Relaxed structures: I4/mmm Ca4Bi2O(001) on R-3m MgAl2Se4(0001)

5 cells of Ca4Bi2O(001) on 9 of MgAl2Se4(0001), with [1-10] along [10-10]; the film is strained by +4.4% and +0.5% in the plane and −1.0% along its normal. The learned potential PET-MAD placed the film on the substrate, for up to three pairs of terminations. DFT then relaxed up to 6 Å on each side of the interface, with the rest of the substrate held and the rest of the film rigid, and the same atoms of each slab alone.

The interface (36 Al, 30 Bi, 60 Ca, 18 Mg, 15 O and 72 Se atoms), relaxed in r2SCAN+rVV10:
231
Lattice="0 6.7102 0 -17.4337 -3.3551 0 0 0 60.48" pbc="T T F"
Se -15.493 -2.251 6.672
Se -17.43 1.104 6.672
Se -13.556 1.104 6.672
Se -9.682 1.104 6.672
Se -5.808 1.104 6.672
Se -1.934 1.104 6.672
Se -11.619 4.459 6.672
Se -7.745 4.459 6.672
Se -3.871 4.459 6.672
Al -17.431 -1.133 7.732
Al -13.557 -1.133 7.732
Al -9.683 -1.133 7.732
Al -15.494 2.222 7.732
Al -11.62 2.222 7.732
Al -7.746 2.222 7.732
Al -3.872 2.222 7.732
Al -5.809 5.577 7.732
Al -1.935 5.577 7.732
Se -13.559 -1.119 10.016
Se -9.685 -1.119 10.016
Se -15.496 2.236 10.016
Se -11.622 2.236 10.016
Se -7.747 2.236 10.016
Se -3.873 2.236 10.016
Se 0.001 2.236 10.016
Se -5.81 5.591 10.016
Se -1.936 5.591 10.016
Mg -15.497 -2.237 11.45
Mg -11.623 -2.237 11.45
Mg -13.56 1.118 11.45
Mg -9.685 1.118 11.45
Mg -5.811 1.118 11.45
Mg -1.937 1.118 11.45
Mg -7.748 4.473 11.45
Mg -3.874 4.473 11.45
Mg 0 4.473 11.45
Se -15.497 0 12.882
Se -11.623 0 12.882
Se -7.748 0 12.882
Se -3.874 0 12.882
Se 0 0 12.882
Se -13.56 3.355 12.882
Se -9.685 3.355 12.882
Se -5.811 3.355 12.882
Se -1.937 3.355 12.882
Al -15.497 0 15.167
Al -11.623 0 15.167
Al -7.748 0 15.167
Al -3.874 0 15.167
Al 0 0 15.167
Al -13.56 3.355 15.167
Al -9.685 3.355 15.167
Al -5.811 3.355 15.167
Al -1.937 3.355 15.167
Se -15.497 -2.237 16.219
Se -11.623 -2.237 16.219
Se -13.56 1.118 16.219
Se -9.685 1.118 16.219
Se -5.811 1.118 16.219
Se -1.937 1.118 16.219
Se -7.748 4.473 16.219
Se -3.874 4.473 16.219
Se 0 4.474 16.219
Se -15.497 0 19.537
Se -11.623 0 19.537
Se -7.748 0 19.537
Se -3.874 0 19.537
Se 0 0 19.537
Se -13.56 3.355 19.537
Se -9.685 3.355 19.537
Se -5.811 3.355 19.537
Se -1.937 3.355 19.537
Al -15.497 -2.237 20.589
Al -11.623 -2.237 20.589
Al -13.56 1.118 20.589
Al -9.685 1.118 20.589
Al -5.811 1.118 20.589
Al -1.937 1.118 20.589
Al -7.748 4.473 20.589
Al -3.874 4.473 20.589
Al 0 4.473 20.589
Se -15.497 -2.237 22.874
Se -11.623 -2.237 22.874
Se -13.56 1.118 22.874
Se -9.685 1.118 22.874
Se -5.811 1.118 22.874
Se -1.937 1.118 22.874
Se -7.748 4.473 22.874
Se -3.874 4.473 22.874
Se 0 4.474 22.874
Mg -15.497 0 24.307
Mg -11.623 0 24.307
Mg -7.748 0 24.307
Mg -3.874 0 24.307
Mg 0 0 24.307
Mg -13.56 3.355 24.307
Mg -9.685 3.355 24.307
Mg -5.811 3.355 24.307
Mg -1.937 3.355 24.307
Se -17.423 -1.121 25.722
Se -9.681 -1.121 25.707
Se -11.634 2.234 25.722
Se -7.737 2.236 25.745
Se -3.886 2.236 25.747
Se -1.942 5.589 25.707
Se -13.566 -1.116 25.772
Se -5.811 -1.115 25.782
Se -15.49 2.239 25.771
Al -9.691 -1.131 27.989
Al -11.612 2.224 28.007
Al -7.77 2.23 28.032
Al -3.858 2.23 28.034
Al -0.014 2.223 28.006
Al -1.935 5.58 27.989
Al -13.546 -1.11 28.062
Al -5.814 -1.105 28.073
Al -15.515 2.244 28.061
Se -9.7 3.345 29.044
Se -1.926 3.345 29.044
Se -15.521 0.004 29.114
Se -11.591 -0.006 29.073
Se -7.786 -0.001 29.101
Se -3.841 -0.001 29.102
Se -0.035 -0.006 29.073
Se -13.54 3.359 29.114
Se -5.815 3.359 29.115
Ca -16.244 0.635 32.524
Ca -9.283 0.647 32.546
Ca -2.376 0.647 32.546
Ca -12.846 3.99 32.524
Ca -5.827 3.988 32.516
Bi -16.275 -2.7 32.724
Bi -5.829 0.649 32.721
Bi -12.818 0.655 32.724
Bi -9.302 4.026 32.738
Bi -2.357 4.026 32.738
Ca -14.544 -1.024 35.046
Ca -11.062 -1.022 35.027
Ca -7.566 -1.024 35.042
O -16.29 0.654 34.98
O -9.315 0.66 34.971
O -2.343 0.66 34.971
Ca -14.549 2.331 35.046
Ca -11.061 2.336 35.027
Ca -7.571 2.337 35.042
Ca -4.088 2.337 35.042
Ca -0.598 2.336 35.027
O -12.803 4.009 34.98
O -5.829 4.008 34.995
Ca -4.092 5.687 35.043
Ca -0.597 5.688 35.027
Bi -16.288 -2.698 37.331
Bi -12.802 0.657 37.331
Bi -5.828 0.657 37.331
Bi -9.315 4.012 37.331
Bi -2.341 4.012 37.331
Ca -16.291 0.654 37.68
Ca -9.317 0.654 37.68
Ca -2.344 0.654 37.68
Ca -12.804 4.009 37.68
Ca -5.83 4.009 37.68
Ca -16.292 -2.699 40.56
Ca -12.806 0.656 40.56
Ca -5.832 0.656 40.56
Ca -9.319 4.011 40.56
Ca -2.345 4.011 40.56
Bi -16.293 0.657 40.909
Bi -9.32 0.657 40.909
Bi -2.346 0.657 40.909
Bi -12.806 4.012 40.909
Bi -5.833 4.012 40.909
O -16.291 -2.698 43.195
Ca -14.547 -1.022 43.196
Ca -11.06 -1.021 43.194
Ca -7.574 -1.022 43.196
O -12.805 0.657 43.195
O -5.831 0.657 43.195
Ca -14.547 2.334 43.194
Ca -11.061 2.333 43.196
Ca -7.574 2.334 43.194
Ca -4.087 2.333 43.196
Ca -0.6 2.334 43.194
O -9.318 4.012 43.195
O -2.344 4.012 43.195
Ca -4.087 5.689 43.194
Ca -0.601 5.688 43.196
Bi -16.288 0.657 45.48
Bi -9.315 0.657 45.48
Bi -2.341 0.657 45.48
Bi -12.802 4.012 45.48
Bi -5.828 4.012 45.48
Ca -16.291 -2.701 45.829
Ca -12.804 0.654 45.829
Ca -5.83 0.654 45.829
Ca -9.317 4.009 45.829
Ca -2.344 4.009 45.829
Ca -16.292 0.656 48.709
Ca -9.319 0.656 48.709
Ca -2.345 0.656 48.709
Ca -12.806 4.011 48.709
Ca -5.832 4.011 48.709
Bi -16.293 -2.698 49.058
Bi -12.806 0.657 49.058
Bi -5.833 0.657 49.058
Bi -9.32 4.012 49.058
Bi -2.346 4.012 49.058
Ca -14.548 -1.023 51.342
Ca -11.062 -1.022 51.343
Ca -7.575 -1.023 51.342
Ca -14.549 2.333 51.343
Ca -11.061 2.332 51.342
Ca -7.575 2.333 51.343
Ca -4.088 2.332 51.342
Ca -0.602 2.333 51.343
Ca -4.089 5.688 51.343
Ca -0.601 5.687 51.342
O -16.293 0.656 51.399
O -9.319 0.656 51.399
O -2.345 0.656 51.399
O -12.806 4.011 51.399
O -5.832 4.011 51.399
Bi -16.294 -2.699 53.691
Bi -12.807 0.656 53.691
Bi -5.834 0.656 53.691
Bi -9.32 4.011 53.691
Bi -2.347 4.011 53.691
Ca -16.288 0.655 53.815
Ca -9.315 0.655 53.815
Ca -2.341 0.655 53.815
Ca -12.802 4.01 53.815
Ca -5.828 4.01 53.815

The strained slab of I4/mmm Ca4Bi2O(001) alone (30 Bi, 60 Ca and 15 O atoms), relaxed in r2SCAN+rVV10:
105
Lattice="0 6.7102 0 -17.4337 -3.3551 0 0 0 34.56" pbc="T T F"
Ca -12.802 4.015 6.649
Ca -5.828 4.016 6.65
Ca -16.291 0.66 6.65
Ca -9.316 0.66 6.65
Ca -2.343 0.659 6.65
Bi -16.292 -2.695 6.807
Bi -12.806 0.66 6.807
Bi -5.831 0.66 6.807
Bi -9.319 4.015 6.807
Bi -2.346 4.015 6.807
Ca -14.547 -1.017 9.126
Ca -11.061 -1.017 9.126
Ca -7.575 -1.017 9.126
O -16.292 0.66 9.08
O -9.318 0.66 9.079
O -2.345 0.66 9.081
Ca -14.548 2.339 9.126
Ca -11.061 2.338 9.127
Ca -7.574 2.338 9.127
Ca -4.087 2.339 9.126
Ca -0.6 2.336 9.126
O -12.805 4.015 9.08
O -5.831 4.015 9.081
Ca -4.088 5.694 9.128
Ca -0.602 5.692 9.127
Bi -16.291 -2.694 11.422
Bi -12.804 0.661 11.422
Bi -5.83 0.661 11.422
Bi -9.317 4.016 11.422
Bi -2.344 4.016 11.422
Ca -16.293 0.659 11.771
Ca -9.32 0.659 11.771
Ca -2.346 0.659 11.771
Ca -12.806 4.014 11.771
Ca -5.833 4.014 11.771
Ca -16.295 -2.695 14.651
Ca -12.808 0.66 14.651
Ca -5.834 0.66 14.651
Ca -9.321 4.015 14.651
Ca -2.348 4.015 14.651
Bi -16.295 0.661 15
Bi -9.322 0.661 15
Bi -2.349 0.661 15
Bi -12.809 4.016 15
Bi -5.835 4.017 15
O -16.294 -2.693 17.286
Ca -14.55 -1.018 17.287
Ca -11.063 -1.017 17.285
Ca -7.576 -1.018 17.287
O -12.807 0.662 17.286
O -5.833 0.662 17.286
Ca -14.549 2.338 17.285
Ca -11.063 2.338 17.287
Ca -7.576 2.338 17.285
Ca -4.09 2.338 17.287
Ca -0.603 2.338 17.285
O -9.32 4.017 17.286
O -2.347 4.017 17.286
Ca -4.089 5.693 17.285
Ca -0.603 5.693 17.287
Bi -16.291 0.661 19.571
Bi -9.317 0.661 19.571
Bi -2.344 0.661 19.571
Bi -12.804 4.016 19.571
Bi -5.83 4.016 19.571
Ca -16.293 -2.697 19.92
Ca -12.806 0.659 19.92
Ca -5.833 0.659 19.92
Ca -9.32 4.014 19.92
Ca -2.346 4.014 19.92
Ca -16.295 0.66 22.8
Ca -9.321 0.66 22.8
Ca -2.348 0.66 22.8
Ca -12.808 4.015 22.8
Ca -5.834 4.015 22.8
Bi -16.295 -2.694 23.149
Bi -12.809 0.661 23.149
Bi -5.835 0.661 23.149
Bi -9.322 4.017 23.149
Bi -2.349 4.016 23.149
Ca -14.55 -1.019 25.433
Ca -11.065 -1.018 25.434
Ca -7.577 -1.019 25.433
Ca -14.551 2.337 25.434
Ca -11.064 2.336 25.433
Ca -7.578 2.337 25.434
Ca -4.09 2.336 25.433
Ca -0.604 2.337 25.434
Ca -4.091 5.692 25.434
Ca -0.604 5.691 25.433
O -16.295 0.66 25.49
O -9.321 0.66 25.49
O -2.348 0.66 25.49
O -12.808 4.015 25.49
O -5.835 4.015 25.49
Bi -16.296 -2.695 27.782
Bi -12.809 0.661 27.782
Bi -5.836 0.66 27.782
Bi -9.323 4.016 27.782
Bi -2.349 4.016 27.782
Ca -16.291 0.659 27.906
Ca -9.317 0.659 27.906
Ca -2.344 0.659 27.906
Ca -12.804 4.014 27.906
Ca -5.83 4.014 27.906
